Relaxed crystal structures

Ga3TcN4 (Pmn21), relaxed in r2SCAN:
{"group": "Pmn2_1", "cell": {"a": 6.472, "b": 5.613, "c": 5.24}, "sites": [["Tc", "2a", 0, 0.8351, 0], ["Ga", "2a", 0, 0.1702, 0.5118], ["Ga", "4b", 0.2516, 0.3338, 0.0111], ["N", "2a", 0, 0.8371, 0.4016], ["N", "2a", 0, 0.1785, 0.8862], ["N", "4b", 0.2436, 0.3379, 0.3853]]}

SiB3N4 (R-3m), relaxed in r2SCAN:
{"group": "R-3m", "cell": {"a": 5.162, "c": 20.916}, "sites": [["Si", "6c", 0, 0, 0.0565], ["B", "18h", 0.4983, 0.5017, 0.0876], ["N", "18h", 0.1755, 0.8245, 0.087], ["N", "6c", 0, 0, 0.2483]]}

TlAl3N4 (Pmn21), relaxed in r2SCAN:
{"group": "Pmn2_1", "cell": {"a": 6.456, "b": 5.576, "c": 5.261}, "sites": [["Tl", "2a", 0, 0.837, 0], ["Al", "2a", 0, 0.1816, 0.4999], ["Al", "4b", 0.2507, 0.3383, -0.0005], ["N", "2a", 0, 0.8441, 0.4314], ["N", "2a", 0, 0.2147, 0.8594], ["N", "4b", 0.2213, 0.3525, 0.3575]]}

Be3MoN4 (Pmn21), relaxed in r2SCANh:
{"group": "Pmn2_1", "cell": {"a": 5.898, "b": 5.091, "c": 4.676}, "sites": [["Mo", "2a", 0, 0.8348, 0], ["Be", "2a", 0, 0.1819, 0.5058], ["Be", "4b", 0.2486, 0.339, 0.005], ["N", "2a", 0, 0.8357, 0.3946], ["N", "2a", 0, 0.1806, 0.8813], ["N", "4b", 0.2416, 0.3391, 0.3805]]}
